Relaxed surfaces of LiS6Nb12C15Ta6 (P31m)

Miller indices refer to the conventional cell with roughly a = 5.5 Å, c = 19.8 Å. A slab's termination, or an adsorbate's site, needn't be the most stable one. Unless it was free, the lattice is the bulk crystal's, which may come from another functional.

A (11-20) slab (60 C, 4 Li, 48 Nb, 24 S and 24 Ta atoms), relaxed in r2SCAN with the first 80 atoms held:
160
Lattice="9.5267 0 0 0 19.8015 0 0 0 28.6522" pbc="T T F"
Ta 1.587 5.984 12.033
Ta 4.763 5.984 12.034
Ta 7.939 5.984 12.033
Nb 1.588 11.179 12.034
Nb 4.763 11.179 12.034
Nb 7.939 11.179 12.034
C 1.587 15.06 12.033
C 4.763 15.06 12.035
C 7.94 15.06 12.033
S 1.588 18.013 12.034
S 4.763 18.013 12.033
S 7.939 18.013 12.034
S 3.166 1.792 12.945
S 6.36 1.792 12.945
Nb 3.174 16.349 12.95
Nb 6.352 16.349 12.95
S 0 1.792 12.961
C 0 4.758 12.951
C 3.175 4.758 12.95
C 6.351 4.758 12.95
Nb 0 8.667 12.951
Nb 3.175 8.667 12.95
Nb 6.351 8.667 12.95
C 0 12.529 12.951
C 3.175 12.529 12.95
C 6.352 12.529 12.95
Nb 0 16.349 12.952
Li 4.763 0.083 13.867
Nb 1.588 3.45 13.867
Nb 7.939 3.45 13.867
Nb 4.763 3.453 13.867
C 1.588 7.271 13.867
C 4.763 7.271 13.867
C 7.939 7.271 13.867
C 1.588 9.96 13.867
C 4.763 9.96 13.867
C 7.939 9.96 13.867
Ta 1.588 13.847 13.867
Ta 4.763 13.847 13.867
Ta 7.939 13.847 13.867
Ta 0 5.984 14.784
Ta 3.176 5.984 14.784
Ta 6.351 5.984 14.784
Nb 0 11.179 14.784
Nb 3.176 11.179 14.784
Nb 6.351 11.179 14.784
C 0 15.06 14.785
C 3.177 15.06 14.783
C 6.35 15.06 14.783
S 0 18.013 14.783
S 3.175 18.013 14.784
S 6.352 18.013 14.784
S 1.597 1.792 15.695
S 4.763 1.792 15.711
S 7.93 1.792 15.695
C 1.588 4.758 15.7
C 4.763 4.758 15.701
C 7.939 4.758 15.7
Nb 1.588 8.667 15.7
Nb 4.763 8.667 15.701
Nb 7.939 8.667 15.7
C 1.588 12.529 15.7
C 4.763 12.529 15.701
C 7.938 12.529 15.7
Nb 1.589 16.349 15.7
Nb 4.763 16.349 15.702
Nb 7.938 16.349 15.7
Li 0 0.083 16.617
Nb 3.176 3.45 16.617
Nb 6.351 3.45 16.617
Nb 0 3.453 16.617
C 0 7.271 16.617
C 3.176 7.271 16.617
C 6.351 7.271 16.617
C 0 9.96 16.617
C 3.176 9.96 16.617
C 6.351 9.96 16.617
Ta 0 13.847 16.617
Ta 3.176 13.847 16.617
Ta 6.351 13.847 16.617
Nb 0 8.682 7.767
Nb 3.175 8.681 7.766
Nb 6.351 8.681 7.766
C 1.588 7.27 8.39
C 4.763 7.272 8.391
C 7.939 7.27 8.39
C 1.588 10.055 8.365
C 4.763 10.054 8.367
C 7.939 10.055 8.365
Ta 0 6.133 9.414
Ta 3.178 6.131 9.417
Ta 6.349 6.131 9.417
Nb 0 11.236 9.402
Nb 3.176 11.234 9.401
Nb 6.351 11.234 9.401
S 4.763 1.964 9.942
S 1.574 1.903 9.974
S 7.952 1.903 9.974
C 1.589 4.817 10.173
C 4.763 4.826 10.173
C 7.937 4.817 10.173
Nb 1.588 8.687 10.222
Nb 4.763 8.688 10.223
Nb 7.939 8.687 10.222
C 1.588 12.585 10.215
C 4.763 12.586 10.215
C 7.939 12.585 10.215
Nb 0 3.433 11.003
Nb 3.178 3.428 11.002
Nb 6.349 3.428 11.002
Li 0 0.097 11.13
C 0 7.285 11.116
C 3.175 7.286 11.118
C 6.351 7.286 11.118
C 0 10.016 11.079
C 3.175 10.016 11.079
C 6.352 10.016 11.079
Ta 0 13.743 11.267
Ta 3.175 13.742 11.267
Ta 6.352 13.742 11.267
Ta 1.588 6.004 17.368
Ta 4.763 6.006 17.368
Ta 7.939 6.004 17.368
Nb 1.588 11.267 17.375
Nb 4.763 11.268 17.375
Nb 7.939 11.267 17.375
C 1.588 15.035 17.596
C 4.763 15.036 17.6
C 7.938 15.035 17.596
S 1.583 17.975 17.645
S 4.763 17.964 17.631
S 7.944 17.975 17.645
C 0 4.907 18.447
C 3.17 4.904 18.446
C 6.357 4.904 18.446
C 0 12.442 18.415
C 3.175 12.443 18.415
C 6.352 12.443 18.415
Nb 0 16.321 18.592
Nb 3.171 16.32 18.59
Nb 6.356 16.32 18.59
S 0 1.893 18.702
S 3.185 1.9 18.754
S 6.342 1.9 18.754
Nb 1.579 3.701 19.186
Nb 4.763 3.722 19.193
Nb 7.948 3.701 19.186
Ta 1.588 13.727 19.214
Ta 4.763 13.726 19.214
Ta 7.939 13.727 19.214
Li 4.763 19.739 19.22
C 0 14.787 20.35
C 3.174 14.791 20.345
C 6.352 14.791 20.345
S 0 17.794 20.695
S 3.187 17.804 20.7
S 6.339 17.804 20.7
Nb 1.582 15.975 21.108
Nb 4.763 15.961 21.111
Nb 7.945 15.975 21.108

A (11-22) slab (60 C, 4 Li, 48 Nb, 24 S and 24 Ta atoms), relaxed in r2SCAN with the first 71 atoms held:
160
Lattice="9.5267 0 0 0 20.5513 0 0 0 27.7788" pbc="T T F"
C 0 14.035 11.717
C 3.175 14.035 11.716
C 6.352 14.035 11.716
S 1.597 2.952 11.935
S 7.93 2.952 11.935
S 4.763 2.956 11.95
S 0 19.809 12.014
S 3.175 19.81 12.015
S 6.352 19.81 12.015
Ta 1.588 15.55 12.247
Ta 7.939 15.55 12.247
Ta 4.763 15.55 12.246
Nb 0 4.799 12.379
Nb 3.176 4.796 12.379
Nb 6.351 4.796 12.379
Ta 1.587 7.483 12.584
Ta 4.763 7.483 12.585
Ta 7.939 7.483 12.584
Nb 0 10.313 12.75
Nb 3.175 10.313 12.75
Nb 6.351 10.313 12.75
C 0 16.964 12.807
C 3.177 16.963 12.805
C 6.35 16.963 12.805
Li 0 1.552 13.28
C 1.588 11.805 13.287
C 4.763 11.805 13.287
C 7.939 11.805 13.287
Nb 1.589 18.451 13.343
Nb 4.763 18.452 13.345
Nb 7.938 18.451 13.343
C 0 6.547 13.796
C 3.175 6.547 13.796
C 6.351 6.547 13.796
Nb 0 13.225 13.844
Nb 3.176 13.225 13.844
Nb 6.351 13.225 13.844
C 1.588 9.214 14.006
C 4.763 9.214 14.006
C 7.939 9.214 14.006
C 1.588 14.771 14.365
C 4.763 14.771 14.366
C 7.938 14.771 14.365
S 0 3.692 14.6
S 3.166 3.688 14.585
S 6.36 3.688 14.585
S 1.588 20.546 14.665
S 4.763 20.545 14.664
S 7.939 20.546 14.665
Ta 0 16.286 14.896
Ta 3.176 16.286 14.896
Ta 6.351 16.286 14.896
Nb 1.588 5.532 15.029
Nb 4.763 5.535 15.028
Nb 7.939 5.532 15.029
Ta 0 8.219 15.235
Ta 3.176 8.219 15.234
Ta 6.351 8.219 15.234
Nb 1.588 11.049 15.399
Nb 4.763 11.049 15.4
Nb 7.939 11.049 15.399
C 1.587 17.699 15.454
C 4.763 17.7 15.456
C 7.94 17.699 15.454
Li 4.763 2.288 15.93
C 0 12.541 15.937
C 3.176 12.541 15.937
C 6.351 12.541 15.937
Nb 0 19.188 15.995
Nb 3.174 19.187 15.993
Nb 6.352 19.187 15.993
Nb 0 8.931 7.774
Nb 3.175 8.929 7.774
Nb 6.351 8.929 7.774
C 1.588 10.408 7.99
C 4.763 10.408 7.991
C 7.938 10.408 7.99
Nb 0 11.82 8.683
Nb 3.176 11.818 8.683
Nb 6.351 11.818 8.683
C 1.588 7.731 8.754
C 4.763 7.73 8.752
C 7.939 7.731 8.754
C 1.589 13.333 9.076
C 4.763 13.335 9.075
C 7.938 13.333 9.076
S 1.59 18.848 9.142
S 7.937 18.848 9.142
S 4.763 19.024 9.234
Ta 0 14.726 9.761
Ta 3.173 14.724 9.761
Ta 6.353 14.724 9.761
Ta 0 6.905 10.037
Ta 3.176 6.904 10.038
Ta 6.35 6.904 10.038
Nb 1.587 9.588 10.139
Nb 4.763 9.587 10.139
Nb 7.939 9.588 10.139
C 1.586 16.172 10.134
C 4.763 16.194 10.122
C 7.941 16.172 10.134
C 0 11.12 10.619
C 3.176 11.121 10.62
C 6.351 11.121 10.62
Nb 0 17.722 10.562
Nb 3.179 17.724 10.567
Nb 6.348 17.724 10.567
Li 4.763 0.736 10.757
C 1.59 5.847 11.138
C 4.763 5.844 11.136
C 7.937 5.847 11.138
Nb 1.588 12.528 11.268
Nb 4.763 12.529 11.269
Nb 7.939 12.528 11.268
C 0 8.478 11.361
C 3.175 8.479 11.361
C 6.351 8.479 11.361
Nb 1.588 14.008 16.318
Nb 4.763 14.01 16.317
Nb 7.939 14.008 16.318
C 1.591 7.287 16.494
C 4.763 7.288 16.497
C 7.936 7.287 16.494
C 0 9.967 16.602
C 3.176 9.967 16.602
C 6.351 9.967 16.602
C 0 15.43 16.997
C 3.175 15.429 16.994
C 6.352 15.429 16.994
S 1.609 4.461 17.319
S 4.763 4.457 17.338
S 7.918 4.461 17.319
Ta 1.587 16.899 17.389
Ta 4.763 16.897 17.389
Ta 7.94 16.899 17.389
S 3.187 0.661 17.625
S 6.34 0.661 17.625
S 0 0.678 17.667
Ta 1.587 8.963 17.714
Ta 4.763 8.966 17.715
Ta 7.94 8.963 17.714
Nb 0 6.301 17.79
Nb 3.181 6.295 17.804
Nb 6.346 6.295 17.804
C 3.176 18.237 18.15
C 6.351 18.237 18.15
C 0 18.246 18.152
Li 0 3.066 18.356
Nb 1.596 19.587 18.547
Nb 7.93 19.587 18.547
Nb 4.763 19.581 18.553
C 0 8.234 19.07
C 3.172 8.242 19.075
C 6.355 8.242 19.075
Nb 1.59 7.296 20.13
Nb 4.763 7.305 20.135
Nb 7.936 7.296 20.13
S 0 5.414 20.2
S 3.179 5.443 20.236
S 6.348 5.443 20.236

A (11-21) slab (60 C, 4 Li, 48 Nb, 24 S and 24 Ta atoms), relaxed in r2SCAN with the first 68 atoms held:
160
Lattice="9.5267 0 0 -4.7634 19.9916 0 0 0 27.8848" pbc="T T F"
Nb -1.588 11.956 11.644
Nb 1.588 11.956 11.644
Nb 4.763 11.956 11.645
Nb 0 4.177 11.799
Nb 3.176 4.174 11.8
Nb 6.351 4.174 11.8
Nb -3.174 17.202 11.841
Nb 0 17.202 11.843
Nb 3.174 17.202 11.841
Li 0 0.839 12.263
Ta -1.587 6.81 12.359
Ta 1.587 6.81 12.359
Ta 4.763 6.81 12.36
C -3.175 13.419 12.366
C 0 13.419 12.367
C 3.175 13.419 12.366
Nb 0 9.593 12.898
Nb 3.175 9.593 12.898
Nb 6.351 9.593 12.898
Ta -1.588 14.85 13.093
Ta 1.588 14.85 13.093
Ta 4.763 14.851 13.093
C 0 5.722 13.436
C 3.175 5.721 13.436
C 6.351 5.721 13.436
S -3.175 19.103 13.429
S 0 19.103 13.428
S 3.175 19.103 13.429
C -1.588 11.001 13.628
C 1.588 11.001 13.628
C 4.763 11 13.628
S 3.166 2.783 13.839
S 6.36 2.783 13.839
C -3.177 16.177 13.834
C 0 16.178 13.836
C 3.177 16.177 13.834
S 0 2.785 13.855
C -1.588 8.337 13.998
C 1.588 8.337 13.998
C 4.763 8.337 13.998
Nb 0 12.334 14.369
Nb 3.176 12.334 14.368
Nb 6.351 12.334 14.368
Nb 1.588 4.552 14.524
Nb 4.763 4.555 14.523
Nb 7.939 4.552 14.524
Nb -1.589 17.58 14.565
Nb 1.589 17.58 14.565
Nb 4.763 17.581 14.567
Li 4.763 1.218 14.987
Ta 0 7.188 15.084
Ta 3.176 7.188 15.083
Ta 6.351 7.188 15.083
C -1.588 13.797 15.09
C 1.588 13.797 15.09
C 4.763 13.798 15.091
Nb -1.588 9.971 15.622
Nb 1.588 9.971 15.622
Nb 4.763 9.971 15.622
Ta -3.176 15.229 15.817
Ta 0 15.229 15.817
Ta 3.176 15.229 15.817
C 1.588 6.1 16.16
C 4.763 6.1 16.16
C 7.939 6.1 16.16
S -1.588 19.481 16.153
S 1.588 19.481 16.153
S 4.763 19.481 16.152
Nb 0 8.876 7.764
Nb 3.175 8.875 7.763
Nb 6.351 8.875 7.763
C -1.588 10.315 8.165
C 1.588 10.315 8.165
C 4.763 10.314 8.166
C -1.588 7.564 8.581
C 1.588 7.564 8.581
C 4.763 7.566 8.582
Nb 0 11.628 9.027
Nb 3.176 11.627 9.027
Nb 6.351 11.627 9.027
C -1.588 13.076 9.636
C 1.588 13.076 9.636
C 4.763 13.079 9.635
Ta 0 6.587 9.752
Ta 3.178 6.586 9.755
Ta 6.349 6.586 9.755
Nb -1.588 9.229 10.196
Nb 1.588 9.229 10.196
Nb 4.763 9.23 10.197
Ta -3.174 14.362 10.523
Ta 0 14.364 10.523
Ta 3.174 14.362 10.523
S -1.588 18.486 10.549
S 1.588 18.486 10.549
S 4.763 18.597 10.621
C 1.589 5.411 10.712
C 4.763 5.416 10.708
C 7.938 5.411 10.712
S 4.763 2.579 10.929
C 0 10.666 10.862
C 3.175 10.666 10.863
C 6.352 10.666 10.863
S 1.578 2.53 10.956
S 7.949 2.53 10.956
C -1.585 15.731 11.109
C 1.585 15.731 11.109
C 4.763 15.743 11.108
C 0 7.967 11.277
C 3.175 7.97 11.278
C 6.351 7.97 11.278
C 0 11.392 16.375
C 3.175 11.392 16.374
C 6.351 11.392 16.374
C -1.59 16.56 16.608
C 1.59 16.56 16.608
C 4.763 16.56 16.611
S 1.593 3.178 16.667
S 4.763 3.173 16.667
S 7.934 3.178 16.667
C 0 8.746 16.666
C 3.176 8.744 16.666
C 6.351 8.744 16.666
Nb -1.588 12.785 16.931
Nb 1.588 12.785 16.931
Nb 4.763 12.787 16.931
Nb 0 4.947 17.346
Nb 3.166 4.949 17.355
Nb 6.36 4.949 17.355
Nb -3.175 17.99 17.375
Nb 0 17.985 17.373
Nb 3.175 17.99 17.375
Ta -1.587 7.594 17.62
Ta 1.587 7.594 17.62
Ta 4.763 7.594 17.619
Li 0 1.522 17.758
C -3.175 14.111 17.792
C 0 14.112 17.793
C 3.175 14.111 17.792
Ta -1.587 15.507 18.395
Ta 1.587 15.507 18.395
Ta 4.763 15.506 18.395
Li 4.763 2.119 18.813
C 0 6.702 18.871
C 3.172 6.701 18.874
C 6.355 6.701 18.874
S -3.185 19.769 19.243
S 3.185 19.769 19.243
C -3.176 16.732 19.344
C 0 16.74 19.348
C 3.176 16.732 19.344
S 0 19.752 19.254
S 0 3.768 19.647
S 3.175 3.787 19.703
S 6.352 3.787 19.703
Nb 1.578 5.639 19.804
Nb 7.948 5.639 19.804
Nb 4.763 5.664 19.815
Nb -1.599 18.014 19.925
Nb 1.599 18.014 19.925
Nb 4.763 18.012 19.927

A (11-23) slab (75 C, 5 Li, 60 Nb, 30 S and 30 Ta atoms), relaxed in r2SCAN with the first 110 atoms held:
200
Lattice="9.5267 0 0 -4.7634 21.4516 0 0 0 30.4457" pbc="T T F"
C -3.177 17.427 11.76
C 0 17.427 11.762
C 3.177 17.427 11.76
Nb -1.589 18.969 12.111
Nb 1.589 18.969 12.111
Nb 4.763 18.97 12.113
Nb 0 10.821 12.528
Nb 3.175 10.821 12.527
Nb 6.351 10.821 12.527
S 1.597 3.415 12.628
S 4.763 3.421 12.643
S 7.93 3.415 12.628
Ta -1.587 7.992 12.713
Ta 1.587 7.992 12.713
Ta 4.763 7.992 12.713
Nb 0 5.303 12.84
Nb 3.176 5.3 12.841
Nb 6.351 5.3 12.841
C -1.588 12.367 12.876
C 1.588 12.367 12.876
C 4.763 12.367 12.876
S -1.588 21.211 13.164
S 1.588 21.211 13.164
S 4.763 21.211 13.163
Nb 0 13.845 13.253
Nb 3.176 13.845 13.253
Nb 6.351 13.845 13.253
C -1.588 15.444 13.58
C 1.588 15.444 13.58
C 4.763 15.444 13.581
C -1.588 9.885 13.91
C 1.588 9.885 13.91
C 4.763 9.885 13.91
Ta -3.176 17.013 13.92
Ta 0 17.013 13.92
Ta 3.176 17.013 13.92
C 0 7.213 14.031
C 3.175 7.212 14.031
C 6.351 7.212 14.031
Li 0 2.192 14.136
C -1.587 18.484 14.299
C 1.587 18.484 14.299
C 4.763 18.485 14.301
Nb -3.174 20.027 14.649
Nb 3.174 20.027 14.649
Nb 0 20.028 14.651
Nb -1.588 11.878 15.066
Nb 1.588 11.878 15.066
Nb 4.763 11.878 15.066
S 0 4.478 15.181
S 3.166 4.472 15.167
S 6.36 4.472 15.167
Ta 0 9.05 15.252
Ta 3.176 9.049 15.251
Ta 6.351 9.049 15.251
Nb 1.588 6.358 15.38
Nb 4.763 6.361 15.379
Nb 7.939 6.358 15.38
C 0 13.425 15.415
C 3.176 13.425 15.415
C 6.351 13.425 15.415
S 1.588 0.817 15.702
S 4.763 0.817 15.702
S 7.939 0.817 15.702
Nb -1.588 14.903 15.792
Nb 1.588 14.903 15.792
Nb 4.763 14.903 15.792
C -3.175 16.502 16.119
C 0 16.502 16.119
C 3.175 16.502 16.119
C 0 10.943 16.449
C 3.176 10.943 16.449
C 6.351 10.943 16.449
Ta -1.588 18.07 16.458
Ta 1.588 18.07 16.458
Ta 4.763 18.071 16.458
C -1.588 8.27 16.569
C 1.588 8.27 16.569
C 4.763 8.27 16.569
Li 4.763 3.25 16.675
C -3.177 19.542 16.838
C 0 19.543 16.839
C 3.177 19.542 16.838
Nb -1.589 21.085 17.188
Nb 1.589 21.085 17.188
Nb 4.763 21.085 17.19
Nb 0 12.936 17.605
Nb 3.175 12.936 17.604
Nb 6.351 12.936 17.604
S 1.597 5.53 17.705
S 4.763 5.536 17.72
S 7.93 5.53 17.705
Ta -1.587 10.107 17.79
Ta 1.587 10.107 17.79
Ta 4.763 10.107 17.79
Nb 0 7.418 17.917
Nb 3.176 7.415 17.918
Nb 6.351 7.415 17.918
C -1.588 14.483 17.953
C 1.588 14.483 17.953
C 4.763 14.482 17.953
S 0 1.875 18.24
S 3.175 1.875 18.241
S 6.352 1.875 18.241
Nb -3.176 15.96 18.33
Nb 0 15.961 18.331
Nb 3.176 15.96 18.33
C -1.588 17.559 18.657
C 1.588 17.559 18.657
C 4.763 17.56 18.658
Nb 0 8.829 7.759
Nb 3.175 8.828 7.759
Nb 6.351 8.828 7.759
C -1.588 10.322 7.792
C 1.588 10.322 7.792
C 4.763 10.322 7.793
S -1.586 18.776 7.84
S 1.586 18.776 7.84
S 4.763 18.763 7.83
Nb 0 11.808 8.304
Nb 3.176 11.809 8.304
Nb 6.351 11.809 8.304
C -1.588 13.36 8.519
C 1.588 13.36 8.519
C 4.763 13.36 8.52
C -1.588 7.766 8.883
C 1.588 7.766 8.883
C 4.763 7.766 8.882
Ta -3.175 14.826 9.036
Ta 0 14.826 9.035
Ta 3.175 14.826 9.036
C -1.584 16.301 9.202
C 1.584 16.301 9.202
C 4.763 16.298 9.203
Nb -3.173 17.875 9.413
Nb 0 17.871 9.424
Nb 3.173 17.875 9.413
Nb -1.588 9.781 10.024
Nb 1.588 9.781 10.024
Nb 4.763 9.781 10.024
Ta 0 7.101 10.258
Ta 3.176 7.101 10.259
Ta 6.351 7.101 10.259
C 0 11.353 10.313
C 3.176 11.354 10.313
C 6.351 11.354 10.313
S -3.177 20.083 10.565
S 0 20.115 10.57
S 3.177 20.083 10.565
Nb -1.588 12.82 10.769
Nb 1.588 12.82 10.769
Nb 4.763 12.822 10.769
C -3.176 14.394 11.064
C 0 14.396 11.064
C 3.176 14.394 11.064
C 0 8.826 11.376
C 3.175 8.827 11.377
C 6.351 8.827 11.377
Ta -1.588 15.995 11.413
Ta 1.588 15.995 11.413
Ta 4.763 15.997 11.412
C 1.59 6.187 11.478
C 4.763 6.182 11.476
C 7.937 6.187 11.478
Li 4.763 1.188 11.859
C -1.587 12.012 18.936
C 1.587 12.012 18.936
C 4.763 12.012 18.936
Ta -3.177 19.053 18.861
Ta 0 19.053 18.861
Ta 3.177 19.053 18.861
Li 0 4.343 18.971
C 0 9.335 19.155
C 3.172 9.335 19.153
C 6.355 9.335 19.153
C -1.589 20.517 19.428
C 1.589 20.517 19.428
C 4.763 20.518 19.433
Nb 4.763 0.475 19.549
Nb 1.589 0.477 19.551
Nb 7.937 0.477 19.551
Ta 0 11.159 20.153
Ta 3.176 11.159 20.152
Ta 6.351 11.159 20.152
S 0 6.617 20.339
S 3.163 6.629 20.339
S 6.363 6.629 20.339
Nb -1.581 8.511 20.574
Nb 1.581 8.511 20.574
Nb 4.763 8.533 20.563
C -1.591 10.607 21.592
C 1.591 10.607 21.592
C 4.763 10.609 21.597
Li 4.763 5.896 21.906
Nb 0 9.811 22.763
Nb 3.163 9.821 22.762
Nb 6.364 9.821 22.762
S -1.587 7.983 23.102
S 1.587 7.983 23.102
S 4.763 7.975 23.098

A (2-1-11) slab (60 C, 4 Li, 48 Nb, 24 S and 24 Ta atoms), relaxed in r2SCAN with the first 92 atoms held:
160
Lattice="9.5267 0 0 4.7634 19.9916 0 0 0 29.5782" pbc="T T F"
Ta 3.176 12.959 11.795
Ta 6.351 12.959 11.795
Ta 9.527 12.959 11.795
S 3.166 0.766 11.947
S 6.36 0.766 11.947
S 9.527 0.764 11.963
Nb 4.763 10.19 12.336
Nb 7.939 10.19 12.336
Nb 11.114 10.19 12.336
C 3.175 3.704 12.36
C 6.351 3.704 12.36
C 9.527 3.704 12.361
Li 9.527 18.939 12.625
Nb 3.175 7.575 12.898
Nb 6.351 7.575 12.898
Nb 9.527 7.575 12.898
C 4.763 14.033 12.871
C 7.94 14.034 12.869
C 11.113 14.034 12.869
Nb 1.588 2.282 13.088
Nb 4.763 2.285 13.089
Nb 7.939 2.282 13.088
S 4.763 16.959 13.275
S 7.939 16.959 13.276
S 11.115 16.959 13.276
C 3.175 11.402 13.429
C 6.352 11.402 13.429
C 9.527 11.401 13.43
C 1.588 6.067 13.614
C 4.763 6.067 13.614
C 7.939 6.067 13.614
C 4.763 8.73 13.984
C 7.939 8.731 13.984
C 11.115 8.731 13.984
Nb 6.352 15.185 13.954
Nb 9.527 15.184 13.956
Nb 12.701 15.185 13.954
Ta 3.176 4.666 14.345
Ta 6.351 4.666 14.345
Ta 9.527 4.666 14.345
Ta 4.763 12.581 14.519
Ta 7.939 12.58 14.519
Ta 11.115 12.58 14.519
S 1.597 0.388 14.671
S 4.763 0.386 14.687
S 7.93 0.388 14.671
C 1.588 3.325 15.084
C 4.763 3.325 15.085
C 7.939 3.325 15.084
Nb 3.176 9.812 15.06
Nb 6.351 9.812 15.06
Nb 9.527 9.812 15.06
Li 4.763 18.561 15.349
Nb 4.763 7.197 15.622
Nb 7.939 7.197 15.622
Nb 11.115 7.197 15.622
C 6.35 13.655 15.593
C 9.527 13.655 15.595
C 12.703 13.655 15.593
Nb 3.176 1.904 15.812
Nb 6.351 1.904 15.812
Nb 9.527 1.907 15.813
S 6.352 16.581 16
S 9.527 16.581 15.999
S 12.702 16.581 16
C 4.763 11.023 16.154
C 7.938 11.023 16.153
C 11.115 11.023 16.153
C 3.176 5.689 16.338
C 6.351 5.689 16.338
C 9.527 5.689 16.338
C 3.176 8.352 16.708
C 6.351 8.352 16.708
C 9.527 8.352 16.708
Nb 4.763 14.806 16.68
Nb 7.938 14.806 16.678
Nb 11.116 14.806 16.678
Ta 1.587 4.288 17.069
Ta 4.763 4.288 17.069
Ta 7.939 4.288 17.069
Ta 3.176 12.202 17.243
Ta 6.351 12.202 17.243
Ta 9.527 12.202 17.243
S 3.166 0.01 17.395
S 6.36 0.01 17.395
S 9.527 0.008 17.411
C 3.175 2.947 17.808
C 6.351 2.947 17.808
C 9.527 2.947 17.809
Nb 4.763 9.434 17.784
Nb 7.939 9.434 17.784
Nb 11.114 9.434 17.784
Nb 3.176 8.286 7.782
Nb 6.351 8.286 7.782
Nb 9.527 8.289 7.783
C 4.763 6.809 8.223
C 7.939 6.809 8.222
C 11.115 6.809 8.222
C 4.763 9.571 8.559
C 7.938 9.573 8.557
C 11.115 9.573 8.557
S 1.582 1.308 8.983
S 4.763 1.331 9.006
S 7.944 1.308 8.983
Ta 3.176 5.542 9.095
Ta 6.35 5.542 9.095
Ta 9.527 5.551 9.092
C 1.589 4.136 9.647
C 7.937 4.136 9.647
C 4.763 4.142 9.651
Nb 3.176 10.615 9.736
Nb 6.351 10.615 9.736
Nb 9.527 10.616 9.737
Li 4.763 19.731 9.786
Nb 4.763 7.973 10.214
Nb 7.938 7.974 10.213
Nb 11.115 7.974 10.213
Nb 3.184 2.659 10.252
Nb 6.342 2.659 10.252
Nb 9.527 2.687 10.251
C 4.763 11.9 10.665
C 7.939 11.897 10.668
C 11.115 11.897 10.668
C 3.176 6.452 10.924
C 6.351 6.452 10.924
C 9.527 6.452 10.923
C 3.176 9.171 11.232
C 6.351 9.171 11.232
C 9.527 9.171 11.232
Ta 1.588 5.019 11.702
Ta 4.763 5.016 11.699
Ta 7.939 5.019 11.702
Li 9.527 18.033 17.881
Nb 1.585 1.635 18.329
Nb 4.763 1.641 18.324
Nb 7.942 1.635 18.329
C 4.763 13.235 18.384
C 7.937 13.24 18.38
C 11.117 13.24 18.38
S 4.763 16.13 18.84
S 7.944 16.141 18.845
S 11.109 16.141 18.845
C 3.176 10.512 18.88
C 6.351 10.512 18.88
C 9.527 10.51 18.881
Nb 6.346 14.373 19.549
Nb 12.707 14.373 19.549
Nb 9.527 14.363 19.551
Ta 4.763 11.714 19.805
Ta 7.938 11.716 19.802
Ta 11.115 11.716 19.802
C 3.174 12.603 21.07
C 6.353 12.603 21.07
C 9.527 12.599 21.074
S 9.527 15.515 21.841
S 6.352 15.519 21.85
S 12.701 15.519 21.85
Nb 4.763 13.662 21.995
Nb 7.939 13.656 22.001
Nb 11.115 13.656 22.001
